Relaxed point defects in ZnAlSbTe (R3m)

Each is one defect in a periodic cell, named by the atoms that it adds and removes. Nearby atoms may have rearranged, and its site needn't be the most stable one. Unless it was free, the lattice is the bulk crystal's, which may come from another functional.

Nb in place of one Al atom (Al11NbSb12Te12Zn12, charge +2), loosely relaxed in r2SCAN+rVV10:
48
Lattice="-8.6607 2.5001 -7.0657 -2.1652 -8.7504 -7.0657 -10.8258 1.2501 7.0657" pbc="T T T"
Sb -10.806 -6.243 -11.486
Al -10.84 -3.735 -10.661
Te -4.325 -7.508 -7.995
Te -6.497 -3.757 -7.999
Te -15.142 -3.741 -7.975
Te -10.813 -3.731 -7.997
Te -8.658 -0.006 -7.999
Zn -12.963 -5.009 -7.169
Zn -8.662 -5.002 -7.151
Zn -4.344 -5.014 -7.079
Zn -6.507 -1.264 -7.08
Zn -10.831 -1.238 -7.071
Zn -17.233 -5.07 -7.04
Zn -8.749 2.437 -7.008
Sb -12.962 -5.057 -4.501
Sb -8.596 -4.964 -4.48
Sb -4.334 -4.995 -4.479
Sb -15.189 -1.273 -4.477
Sb -6.489 -1.26 -4.48
Sb -19.487 -1.233 -4.451
Sb -10.832 -1.242 -4.471
Sb -12.989 2.488 -4.478
Sb -17.3 -5.016 -4.447
Al -15.169 -6.312 -3.575
Al -6.438 -6.298 -3.566
Al -17.342 -2.516 -3.595
Al -12.998 -2.472 -3.601
Al -4.342 -2.51 -3.582
Al -8.669 -2.429 -3.566
Al -15.129 1.223 -3.598
Al -6.485 1.225 -3.594
Al -10.821 1.253 -3.604
Nb -10.761 -6.219 -3.459
Te -13.014 -2.511 -0.953
Te -15.169 1.23 -0.951
Te -8.65 -2.499 -0.91
Te -4.324 -2.499 -0.931
Te -10.832 1.243 -0.938
Te -6.478 1.248 -0.93
Te -10.824 -6.258 -0.773
Zn -8.656 0.017 -0.098
Zn -10.847 -3.655 0.02
Zn -6.476 -3.738 -0.004
Zn -13.003 -0.016 -0.041
Zn -4.327 -0.011 -0.013
Sb -13.015 -0.021 2.562
Sb -8.69 0.046 2.568
Al -10.879 -1.241 3.487

Nb in place of one Al atom (Al11NbSb12Te12Zn12, atomic moments summing to 1.6 μB), loosely relaxed in r2SCAN+rVV10:
48
Lattice="-8.6607 2.5001 -7.0657 -2.1652 -8.7504 -7.0657 -10.8258 1.2501 7.0657" pbc="T T T"
Sb -10.845 -6.265 -11.478
Al -10.819 -3.751 -10.661
Te -4.324 -7.512 -7.996
Te -15.159 -3.752 -8.013
Te -10.823 -3.748 -8.005
Te -6.484 -3.748 -8.017
Te -8.663 0.001 -7.996
Zn -12.998 -5.003 -7.109
Zn -8.648 -4.994 -7.12
Zn -10.83 -1.251 -7.071
Zn -17.27 -5.043 -7.028
Zn -8.709 2.465 -7.004
Sb -13.017 -5.007 -4.503
Sb -8.582 -4.959 -4.513
Sb -4.308 -5 -4.477
Sb -15.152 -1.251 -4.482
Sb -10.833 -1.256 -4.468
Sb -6.482 -1.236 -4.474
Sb -12.998 2.494 -4.47
Sb -17.305 -5.007 -4.433
Sb -19.48 -1.238 -4.43
Al -15.151 -6.274 -3.593
Al -6.46 -6.255 -3.613
Al -17.305 -2.495 -3.613
Al -13.002 -2.509 -3.623
Al -8.646 -2.473 -3.615
Al -4.334 -2.506 -3.6
Al -15.165 1.24 -3.622
Al -10.85 1.234 -3.59
Al -6.49 1.252 -3.596
Nb -10.779 -6.228 -3.45
Te -12.991 -2.513 -0.954
Te -15.158 1.24 -0.953
Te -8.657 -2.507 -0.949
Te -4.331 -2.503 -0.941
Te -10.837 1.24 -0.938
Te -6.491 1.248 -0.939
Te -10.824 -6.254 -0.71
Zn -15.156 -3.759 -0.015
Zn -6.498 -3.756 -0.014
Zn -10.827 -3.693 0.042
Zn -17.324 -0.003 -0.013
Zn -13.002 -0.019 -0.019
Zn -8.664 -0.012 -0.042
Zn -4.332 -0.005 -0.007
Sb -13.008 -0.012 2.586
Sb -8.678 -0.028 2.565
Al -10.843 -1.24 3.473

Nb in place of one Al atom (Al11NbSb12Te12Zn12, charge -2, atomic moments summing to 1.7 μB), loosely relaxed in r2SCAN+rVV10:
48
Lattice="-8.6607 2.5001 -7.0657 -2.1652 -8.7504 -7.0657 -10.8258 1.2501 7.0657" pbc="T T T"
Sb -10.849 -6.27 -11.462
Al -10.805 -3.751 -10.648
Te -15.197 -3.741 -8.055
Te -4.318 -7.505 -7.996
Te -10.827 -3.756 -7.999
Te -6.475 -3.742 -8.005
Te -8.657 0.008 -7.991
Zn -13.047 -4.967 -7.089
Zn -8.637 -4.988 -7.084
Zn -4.316 -5.002 -7.053
Zn -15.18 -1.266 -7.056
Zn -10.824 -1.25 -7.067
Zn -17.329 -4.995 -7.036
Zn -8.672 2.491 -6.995
Sb -8.727 -5.022 -4.5
Sb -13.012 -4.926 -4.495
Sb -10.818 -1.26 -4.462
Sb -12.986 2.515 -4.467
Sb -17.318 -4.99 -4.431
Sb -4.289 -4.984 -4.444
Sb -19.482 -1.259 -4.421
Sb -15.13 -1.234 -4.448
Sb -6.449 -1.229 -4.445
Al -6.521 -6.197 -3.684
Al -8.627 -2.534 -3.685
Al -15.138 -6.222 -3.618
Al -17.291 -2.481 -3.613
Al -12.981 -2.491 -3.616
Al -4.286 -2.481 -3.595
Al -10.86 1.228 -3.589
Al -15.124 1.256 -3.609
Al -6.474 1.266 -3.587
Nb -10.896 -6.353 -3.524
Te -8.669 -2.547 -0.997
Te -12.98 -2.508 -0.944
Te -4.335 -2.508 -0.933
Te -10.832 1.249 -0.929
Te -6.494 1.247 -0.938
Te -15.148 1.258 -0.939
Te -10.84 -6.243 -0.774
Zn -8.66 -0.068 -0.052
Zn -10.828 -3.746 0.041
Zn -17.312 0.01 0.013
Zn -13 -0.015 -0.001
Zn -4.326 -0.003 -0.007
Sb -8.613 -0.141 2.539
Sb -12.977 0.008 2.609
Al -10.811 -1.262 3.457

Nb in place of one Al atom (Al11NbSb12Te12Zn12, charge -4), loosely relaxed in r2SCAN+rVV10:
48
Lattice="-8.6607 2.5001 -7.0657 -2.1652 -8.7504 -7.0657 -10.8258 1.2501 7.0657" pbc="T T T"
Sb -10.851 -6.325 -11.48
Al -10.723 -3.781 -10.69
Te -4.304 -7.575 -8.051
Te -15.237 -3.793 -8.084
Te -6.416 -3.719 -8.08
Te -10.85 -3.85 -8.013
Te -8.714 -0.059 -7.924
Zn -13.151 -5.068 -7.073
Zn -8.537 -4.975 -7.094
Zn -10.892 -1.355 -7.051
Zn -17.415 -5.016 -6.997
Zn -15.314 -1.321 -7.006
Zn -8.594 2.462 -7.004
Sb -12.879 -5.292 -4.501
Sb -8.762 -5.252 -4.521
Sb -4.257 -5.033 -4.504
Sb -10.863 -1.419 -4.455
Sb -6.535 -1.37 -4.462
Sb -12.899 2.46 -4.495
Sb -17.377 -4.933 -4.418
Sb -15.099 -1.134 -4.415
Sb -19.533 -1.024 -4.407
Nb -10.791 -7.278 -3.849
Al -15.203 -6.239 -3.706
Al -6.446 -6.246 -3.714
Al -13.107 -2.733 -3.741
Al -17.34 -2.361 -3.728
Al -8.695 -2.76 -3.622
Al -4.334 -2.554 -3.59
Al -10.823 1.102 -3.607
Al -6.49 1.176 -3.635
Al -15.209 2.518 -3.181
Te -10.842 -6.375 -1.032
Te -12.942 -2.616 -1.02
Te -8.697 -2.515 -1.016
Te -10.828 1.159 -0.977
Te -6.445 1.247 -1
Te -4.385 -2.584 -0.939
Te -15.095 1.211 -0.839
Zn -15.111 -3.79 -0.059
Zn -10.748 -3.906 0.043
Zn -12.936 -0.141 -0.002
Zn -17.31 -0.009 -0.006
Zn -4.338 -0.044 -0.038
Zn -8.635 1.406 0.617
Sb -8.541 -0.959 2.167
Sb -13.038 -0.048 2.608
Al -10.665 -0.103 3.806

Nb in place of one Al atom (Al11NbSb12Te12Zn12, charge -3, atomic moments summing to 0.8 μB), loosely relaxed in r2SCAN+rVV10:
48
Lattice="-8.6607 2.5001 -7.0657 -2.1652 -8.7504 -7.0657 -10.8258 1.2501 7.0657" pbc="T T T"
Sb -10.835 -6.359 -11.534
Al -10.811 -3.86 -10.644
Te -15.238 -3.767 -8.062
Te -6.408 -3.72 -8.054
Te -4.329 -7.555 -8.012
Te -10.845 -3.868 -7.988
Te -8.696 -0.06 -7.995
Zn -13.171 -5.058 -7.052
Zn -8.516 -5.01 -7.097
Zn -10.875 -1.344 -7.072
Zn -17.389 -5.022 -6.975
Sb -12.864 -5.207 -4.471
Sb -8.704 -5.246 -4.525
Sb -4.235 -4.998 -4.493
Sb -10.85 -1.403 -4.472
Sb -6.543 -1.351 -4.462
Sb -19.517 -1.331 -4.463
Sb -12.914 2.478 -4.479
Sb -17.312 -4.976 -4.394
Sb -15.092 -1.049 -4.421
Nb -10.765 -7.101 -3.804
Al -6.404 -6.231 -3.69
Al -13.106 -2.651 -3.735
Al -17.209 -2.416 -3.676
Al -15.12 -6.242 -3.63
Al -8.697 -2.748 -3.617
Al -4.328 -2.513 -3.596
Al -10.827 1.109 -3.619
Al -6.471 1.181 -3.608
Al -15.218 2.624 -3.157
Te -10.826 -6.346 -1.003
Te -12.949 -2.576 -1.01
Te -8.71 -2.476 -1.01
Te -10.833 1.183 -0.98
Te -6.488 1.221 -0.975
Te -4.377 -2.569 -0.942
Te -15.119 1.235 -0.861
Zn -10.761 -3.847 -0.051
Zn -15.097 -3.775 -0.042
Zn -12.957 -0.093 -0.022
Zn -17.313 -0.004 -0.002
Zn -4.368 -0.043 -0.018
Zn -19.453 3.725 -0.01
Zn -6.665 -3.787 0.056
Zn -8.695 1.524 0.656
Sb -8.574 -0.841 2.218
Sb -13.017 -0.013 2.594
Al -10.859 -1.278 3.47

Nb in place of one Al atom (Al11NbSb12Te12Zn12, charge -1, atomic moments summing to 2.1 μB), loosely relaxed in r2SCAN+rVV10:
48
Lattice="-8.6607 2.5001 -7.0657 -2.1652 -8.7504 -7.0657 -10.8258 1.2501 7.0657" pbc="T T T"
Zn -10.822 -6.25 -14.075
Sb -10.837 -6.263 -11.48
Al -10.813 -3.752 -10.65
Te -4.32 -7.511 -7.987
Te -15.189 -3.754 -8.035
Te -10.828 -3.754 -7.997
Te -6.479 -3.743 -8.012
Te -8.661 0.014 -7.985
Zn -13.034 -4.982 -7.095
Zn -8.639 -4.995 -7.093
Zn -10.829 -1.25 -7.064
Zn -17.332 -5.014 -7.027
Sb -8.634 -4.986 -4.502
Sb -4.298 -4.997 -4.465
Sb -13.058 -4.923 -4.501
Sb -10.822 -1.255 -4.46
Sb -15.141 -1.246 -4.474
Sb -6.471 -1.231 -4.464
Sb -12.986 2.5 -4.465
Sb -17.307 -4.996 -4.426
Sb -19.48 -1.243 -4.417
Nb -10.87 -6.307 -3.556
Al -15.143 -6.237 -3.589
Al -6.488 -6.232 -3.639
Al -17.293 -2.484 -3.608
Al -13 -2.486 -3.609
Al -8.637 -2.508 -3.639
Al -4.311 -2.494 -3.607
Al -15.138 1.229 -3.609
Al -10.839 1.237 -3.586
Al -6.481 1.257 -3.589
Te -8.672 -2.537 -0.972
Te -12.986 -2.503 -0.941
Te -4.333 -2.508 -0.946
Te -10.831 1.248 -0.93
Te -6.496 1.241 -0.936
Te -15.153 1.252 -0.942
Te -10.82 -6.233 -0.79
Zn -15.151 -3.754 -0.005
Zn -6.51 -3.767 -0.011
Zn -8.667 -0.052 -0.049
Zn -17.319 0.004 -0.004
Zn -13 -0.01 -0.001
Zn -4.332 -0.01 -0.004
Zn -10.841 -3.739 0.05
Sb -8.621 -0.134 2.542
Sb -12.977 0.006 2.608
Al -10.808 -1.249 3.48

Nb in place of one Al atom (Al11NbSb12Te12Zn12, charge +1, atomic moments summing to 0.9 μB), loosely relaxed in r2SCAN+rVV10:
48
Lattice="-8.6607 2.5001 -7.0657 -2.1652 -8.7504 -7.0657 -10.8258 1.2501 7.0657" pbc="T T T"
Sb -10.824 -6.254 -11.486
Al -10.816 -3.742 -10.663
Te -4.329 -7.509 -7.993
Te -6.496 -3.754 -7.993
Te -15.152 -3.744 -7.999
Te -10.815 -3.739 -8.002
Te -8.66 -0.005 -7.995
Zn -12.981 -5.002 -7.153
Zn -8.663 -5.004 -7.129
Zn -4.337 -5.011 -7.072
Zn -6.501 -1.257 -7.071
Zn -10.831 -1.246 -7.069
Zn -17.247 -5.058 -7.034
Zn -8.74 2.446 -7.008
Sb -12.999 -5.064 -4.525
Sb -8.589 -4.963 -4.477
Sb -4.311 -4.999 -4.471
Sb -15.166 -1.26 -4.473
Sb -10.832 -1.255 -4.47
Sb -6.481 -1.241 -4.47
Sb -12.998 2.495 -4.473
Sb -17.298 -5.002 -4.44
Sb -19.474 -1.237 -4.44
Al -15.165 -6.297 -3.582
Al -6.445 -6.271 -3.595
Al -17.318 -2.503 -3.594
Al -12.99 -2.506 -3.612
Al -8.651 -2.451 -3.597
Al -4.339 -2.51 -3.587
Al -15.156 1.246 -3.61
Al -10.839 1.242 -3.607
Al -6.479 1.248 -3.598
Nb -10.772 -6.226 -3.442
Te -13.003 -2.515 -0.955
Te -15.163 1.235 -0.953
Te -8.651 -2.501 -0.934
Te -4.328 -2.503 -0.932
Te -10.836 1.244 -0.948
Te -6.481 1.25 -0.937
Te -10.815 -6.248 -0.733
Zn -8.659 0.007 -0.086
Zn -10.833 -3.666 0.032
Zn -6.49 -3.748 -0.006
Zn -13.001 -0.02 -0.032
Zn -4.331 -0.01 -0.007
Sb -8.715 0.017 2.542
Sb -13.015 -0.02 2.575
Al -10.865 -1.243 3.484

Nb in place of one Al atom (Al11NbSb12Te12Zn12, charge +2), relaxed in HSE06:
48
Lattice="-8.6607 2.5001 -7.0657 -2.1652 -8.7504 -7.0657 -10.8258 1.2501 7.0657" pbc="T T T"
Sb -10.804 -6.24 -11.489
Al -10.837 -3.735 -10.663
Te -4.328 -7.502 -8.011
Te -6.506 -3.762 -8.002
Te -15.139 -3.743 -7.983
Te -10.815 -3.733 -8.006
Te -8.655 -0.007 -8.01
Zn -12.958 -5.016 -7.159
Zn -8.673 -5.012 -7.141
Zn -4.35 -5.013 -7.071
Zn -6.508 -1.27 -7.071
Zn -15.134 -1.239 -7.065
Zn -10.833 -1.239 -7.074
Zn -17.23 -5.075 -7.04
Zn -8.754 2.44 -7.017
Sb -12.96 -5.055 -4.476
Sb -4.335 -4.997 -4.465
Sb -15.178 -1.266 -4.463
Sb -6.491 -1.259 -4.465
Sb -10.833 -1.242 -4.467
Sb -12.986 2.487 -4.468
Sb -17.308 -5.008 -4.441
Sb -8.609 -4.972 -4.448
Sb -19.483 -1.241 -4.444
Al -15.176 -6.309 -3.58
Al -6.437 -6.301 -3.565
Al -17.33 -2.509 -3.592
Al -12.991 -2.468 -3.598
Al -4.343 -2.511 -3.589
Al -8.672 -2.425 -3.566
Al -15.124 1.228 -3.598
Al -6.486 1.23 -3.597
Al -10.814 1.255 -3.609
Nb -10.769 -6.222 -3.488
Te -13.016 -2.512 -0.958
Te -15.171 1.227 -0.959
Te -10.831 1.242 -0.951
Te -8.645 -2.494 -0.918
Te -4.325 -2.502 -0.947
Te -6.471 1.243 -0.939
Te -10.821 -6.256 -0.84
Zn -8.655 0.028 -0.091
Zn -10.843 -3.649 0.021
Zn -13.004 -0.015 -0.033
Zn -4.321 -0.019 -0.01
Sb -13.016 -0.018 2.576
Sb -8.691 0.047 2.592
Al -10.884 -1.246 3.486

Nb in place of one Al atom (Al11NbSb12Te12Zn12, charge +1, atomic moments summing to 0.8 μB), relaxed in HSE06:
48
Lattice="-8.6607 2.5001 -7.0657 -2.1652 -8.7504 -7.0657 -10.8258 1.2501 7.0657" pbc="T T T"
Sb -10.825 -6.252 -11.488
Al -10.815 -3.745 -10.664
Te -4.327 -7.506 -8.008
Te -6.501 -3.759 -7.999
Te -15.146 -3.748 -8.008
Te -10.818 -3.744 -8.009
Te -8.657 -0.003 -8.007
Zn -12.98 -5.012 -7.136
Zn -8.671 -5.011 -7.11
Zn -4.339 -5.011 -7.066
Zn -15.148 -1.25 -7.067
Zn -6.502 -1.261 -7.065
Zn -10.832 -1.248 -7.072
Zn -17.248 -5.058 -7.034
Zn -8.731 2.455 -7.02
Sb -12.997 -5.061 -4.501
Sb -4.311 -5 -4.458
Sb -15.159 -1.255 -4.46
Sb -10.832 -1.255 -4.464
Sb -6.481 -1.238 -4.458
Sb -12.998 2.495 -4.465
Sb -17.305 -4.999 -4.433
Sb -8.599 -4.966 -4.445
Sb -19.474 -1.241 -4.433
Al -15.168 -6.292 -3.586
Al -6.444 -6.273 -3.594
Al -17.312 -2.498 -3.592
Al -12.988 -2.506 -3.613
Al -4.339 -2.509 -3.593
Al -8.652 -2.446 -3.594
Al -10.836 1.243 -3.61
Al -15.156 1.251 -3.612
Al -6.484 1.253 -3.599
Nb -10.777 -6.226 -3.471
Te -13.004 -2.513 -0.963
Te -15.167 1.235 -0.963
Te -10.834 1.239 -0.96
Te -8.649 -2.501 -0.942
Te -4.329 -2.504 -0.948
Te -6.483 1.247 -0.944
Te -10.802 -6.245 -0.796
Zn -8.661 0.007 -0.07
Zn -10.834 -3.67 0.03
Zn -13.004 -0.016 -0.026
Zn -4.329 -0.014 -0.008
Sb -13.015 -0.017 2.589
Sb -8.714 0.02 2.565
Al -10.866 -1.245 3.481

Nb in place of one Al atom (Al11NbSb12Te12Zn12, atomic moments summing to 1.6 μB), loosely relaxed in HSE06:
48
Lattice="-8.6607 2.5001 -7.0657 -2.1652 -8.7504 -7.0657 -10.8258 1.2501 7.0657" pbc="T T T"
Sb -10.851 -6.266 -11.479
Al -10.813 -3.755 -10.659
Te -4.325 -7.512 -8.006
Te -15.159 -3.752 -8.032
Te -10.828 -3.755 -8.008
Te -6.485 -3.751 -8.027
Te -8.661 0.003 -8.004
Zn -13.004 -5.007 -7.095
Zn -8.652 -4.999 -7.107
Zn -10.83 -1.254 -7.071
Zn -17.276 -5.039 -7.033
Zn -8.702 2.471 -7.013
Sb -12.998 -5.016 -4.483
Sb -8.605 -4.969 -4.495
Sb -4.303 -5.003 -4.461
Sb -10.834 -1.26 -4.459
Sb -15.14 -1.244 -4.469
Sb -6.483 -1.229 -4.462
Sb -13.003 2.495 -4.46
Sb -17.306 -5.006 -4.428
Sb -19.481 -1.239 -4.428
Al -15.145 -6.264 -3.595
Al -6.469 -6.248 -3.622
Al -17.298 -2.489 -3.615
Al -12.999 -2.519 -3.624
Al -8.645 -2.48 -3.62
Al -4.331 -2.503 -3.604
Al -15.175 1.248 -3.624
Al -10.851 1.234 -3.588
Al -6.492 1.259 -3.593
Nb -10.779 -6.226 -3.452
Te -12.993 -2.511 -0.963
Te -8.66 -2.51 -0.963
Te -4.332 -2.506 -0.953
Te -15.159 1.243 -0.964
Te -10.836 1.238 -0.941
Te -6.495 1.245 -0.942
Te -10.821 -6.257 -0.767
Zn -15.157 -3.761 -0.008
Zn -6.499 -3.758 -0.011
Zn -10.83 -3.706 0.033
Zn -17.324 -0.005 -0.009
Zn -13.006 -0.018 -0.013
Zn -8.667 -0.015 -0.029
Zn -4.333 -0.009 -0.005
Sb -12.998 -0.008 2.602
Sb -8.676 -0.003 2.584
Al -10.829 -1.238 3.473

Nb in place of one Al atom (Al11NbSb12Te12Zn12, charge -1, atomic moments summing to 2.1 μB), loosely relaxed in HSE06:
48
Lattice="-8.6607 2.5001 -7.0657 -2.1652 -8.7504 -7.0657 -10.8258 1.2501 7.0657" pbc="T T T"
Zn -10.812 -6.242 -14.081
Sb -10.849 -6.268 -11.477
Al -10.813 -3.758 -10.649
Te -4.315 -7.509 -7.999
Te -15.183 -3.756 -8.05
Te -10.831 -3.756 -8.002
Te -6.479 -3.745 -8.023
Te -8.655 0.017 -7.993
Zn -13.033 -4.984 -7.075
Zn -8.643 -4.996 -7.077
Zn -10.826 -1.252 -7.065
Zn -17.34 -5.002 -7.035
Sb -8.654 -4.996 -4.487
Sb -4.3 -5 -4.451
Sb -13.041 -4.93 -4.477
Sb -10.823 -1.259 -4.453
Sb -15.128 -1.238 -4.461
Sb -6.474 -1.228 -4.451
Sb -12.991 2.505 -4.456
Sb -17.316 -4.998 -4.424
Sb -19.484 -1.25 -4.416
Nb -10.866 -6.307 -3.566
Al -15.141 -6.224 -3.595
Al -6.501 -6.223 -3.645
Al -17.287 -2.481 -3.613
Al -12.996 -2.495 -3.61
Al -8.637 -2.52 -3.646
Al -4.307 -2.491 -3.608
Al -15.143 1.238 -3.61
Al -10.845 1.235 -3.582
Al -6.489 1.263 -3.588
Te -8.672 -2.531 -0.988
Te -4.336 -2.511 -0.952
Te -15.156 1.261 -0.951
Te -12.98 -2.508 -0.949
Te -10.828 1.245 -0.929
Te -6.496 1.243 -0.941
Te -10.823 -6.24 -0.846
Zn -15.149 -3.754 0
Zn -10.834 -3.757 0.04
Zn -6.516 -3.769 -0.007
Zn -8.663 -0.052 -0.029
Zn -17.316 0.003 0
Zn -13.005 -0.012 0.001
Zn -4.33 -0.011 -0.003
Sb -8.623 -0.122 2.567
Sb -12.969 0.013 2.619
Al -10.801 -1.255 3.477

Nb in place of one Al atom (Al11NbSb12Te12Zn12, charge -2, atomic moments summing to 1.7 μB), loosely relaxed in HSE06:
48
Lattice="-8.6607 2.5001 -7.0657 -2.1652 -8.7504 -7.0657 -10.8258 1.2501 7.0657" pbc="T T T"
Zn -10.829 -6.251 -14.063
Sb -10.852 -6.272 -11.457
Al -10.808 -3.754 -10.645
Te -15.189 -3.746 -8.067
Te -4.316 -7.504 -8.009
Te -10.832 -3.757 -8.002
Te -6.479 -3.748 -8.017
Te -8.649 0.012 -7.999
Zn -13.046 -4.971 -7.065
Zn -8.646 -4.994 -7.071
Zn -10.823 -1.25 -7.068
Zn -17.338 -4.985 -7.043
Zn -4.315 -5.001 -7.049
Zn -15.183 -1.269 -7.05
Zn -6.482 -1.246 -7.049
Sb -8.743 -5.027 -4.486
Sb -12.985 -4.934 -4.468
Sb -10.822 -1.263 -4.456
Sb -12.991 2.52 -4.46
Sb -17.321 -4.992 -4.427
Sb -4.294 -4.988 -4.431
Sb -19.493 -1.262 -4.417
Sb -15.119 -1.226 -4.433
Sb -6.453 -1.223 -4.432
Al -6.537 -6.192 -3.687
Al -8.632 -2.541 -3.692
Al -15.129 -6.207 -3.624
Al -17.29 -2.476 -3.62
Al -12.978 -2.497 -3.617
Al -4.283 -2.477 -3.599
Al -10.861 1.23 -3.592
Al -15.124 1.264 -3.609
Al -6.474 1.272 -3.584
Nb -10.878 -6.365 -3.538
Te -12.975 -2.51 -0.951
Te -8.666 -2.541 -1.012
Te -4.338 -2.511 -0.945
Te -10.833 1.247 -0.933
Te -6.496 1.243 -0.939
Te -15.153 1.267 -0.948
Te -10.846 -6.246 -0.826
Zn -10.821 -3.757 0.034
Zn -8.662 -0.067 -0.036
Zn -13.006 -0.015 0.002
Zn -4.324 -0.006 -0.007
Sb -8.614 -0.142 2.557
Sb -12.971 0.016 2.62
Al -10.806 -1.264 3.456

Nb in place of one Al atom (Al11NbSb12Te12Zn12, charge -3, atomic moments summing to 0.8 μB), loosely relaxed in HSE06:
48
Lattice="-8.6607 2.5001 -7.0657 -2.1652 -8.7504 -7.0657 -10.8258 1.2501 7.0657" pbc="T T T"
Sb -10.849 -6.364 -11.529
Al -10.799 -3.861 -10.641
Te -15.243 -3.776 -8.092
Te -6.407 -3.723 -8.078
Te -4.319 -7.553 -8.019
Te -10.843 -3.879 -7.985
Te -8.697 -0.06 -7.997
Zn -8.51 -5.009 -7.082
Zn -10.882 -1.349 -7.072
Zn -13.179 -5.053 -7.034
Zn -17.395 -5.009 -6.973
Zn -15.329 -1.298 -6.999
Sb -8.737 -5.245 -4.507
Sb -4.23 -5.004 -4.477
Sb -10.856 -1.423 -4.463
Sb -19.504 -1.332 -4.457
Sb -6.551 -1.349 -4.454
Sb -12.908 2.489 -4.472
Sb -12.831 -5.2 -4.448
Sb -17.307 -4.995 -4.38
Sb -15.095 -1.023 -4.412
Nb -10.772 -7.119 -3.802
Al -6.425 -6.217 -3.708
Al -13.126 -2.648 -3.749
Al -17.191 -2.425 -3.693
Al -15.094 -6.236 -3.631
Al -8.695 -2.754 -3.596
Al -4.331 -2.512 -3.6
Al -10.834 1.097 -3.621
Al -6.477 1.181 -3.613
Al -15.215 2.615 -3.165
Te -10.815 -6.34 -1.05
Te -12.942 -2.579 -1.032
Te -4.386 -2.568 -0.95
Te -8.705 -2.46 -0.99
Te -10.84 1.191 -0.99
Te -6.48 1.231 -0.987
Te -15.115 1.252 -0.865
Zn -10.756 -3.852 -0.054
Zn -15.095 -3.774 -0.037
Zn -12.959 -0.096 -0.023
Zn -17.307 -0.004 -0.003
Zn -4.364 -0.043 -0.016
Zn -19.436 3.732 -0.016
Zn -8.691 1.512 0.648
Sb -8.599 -0.818 2.245
Sb -13.015 -0.011 2.604
Al -10.871 -1.294 3.474

Nb in place of one Al atom (Al11NbSb12Te12Zn12, charge -4), relaxed in HSE06:
48
Lattice="-8.6607 2.5001 -7.0657 -2.1652 -8.7504 -7.0657 -10.8258 1.2501 7.0657" pbc="T T T"
Sb -10.855 -6.321 -11.472
Al -10.711 -3.778 -10.691
Te -4.298 -7.571 -8.061
Te -15.244 -3.794 -8.1
Te -6.423 -3.723 -8.094
Te -10.847 -3.859 -8.015
Te -8.71 -0.052 -7.93
Zn -13.161 -5.057 -7.052
Zn -8.534 -4.975 -7.066
Zn -10.888 -1.357 -7.053
Zn -17.422 -5.01 -6.995
Zn -15.328 -1.32 -7.001
Zn -8.588 2.467 -7.004
Sb -12.858 -5.298 -4.475
Sb -8.785 -5.271 -4.494
Sb -4.249 -5.03 -4.492
Sb -12.899 2.48 -4.481
Sb -17.37 -4.946 -4.404
Sb -10.865 -1.427 -4.445
Sb -6.54 -1.373 -4.45
Sb -15.099 -1.135 -4.406
Sb -19.52 -1.03 -4.407
Nb -10.794 -7.294 -3.865
Al -15.186 -6.23 -3.703
Al -6.453 -6.228 -3.716
Al -13.107 -2.738 -3.742
Al -17.334 -2.37 -3.736
Al -8.698 -2.773 -3.611
Al -4.332 -2.549 -3.59
Al -10.827 1.102 -3.618
Al -6.492 1.176 -3.643
Al -15.216 2.512 -3.193
Te -10.842 -6.396 -1.079
Te -12.927 -2.618 -1.026
Te -8.707 -2.501 -1.01
Te -10.846 1.174 -0.994
Te -6.434 1.259 -1.015
Te -4.387 -2.581 -0.942
Te -15.096 1.223 -0.85
Zn -15.109 -3.787 -0.057
Zn -10.738 -3.93 0.04
Zn -12.942 -0.141 0.002
Zn -17.307 -0.009 -0.003
Zn -4.333 -0.042 -0.029
Zn -8.641 1.395 0.591
Sb -8.546 -0.944 2.166
Sb -13.04 -0.033 2.621
Al -10.665 -0.108 3.801
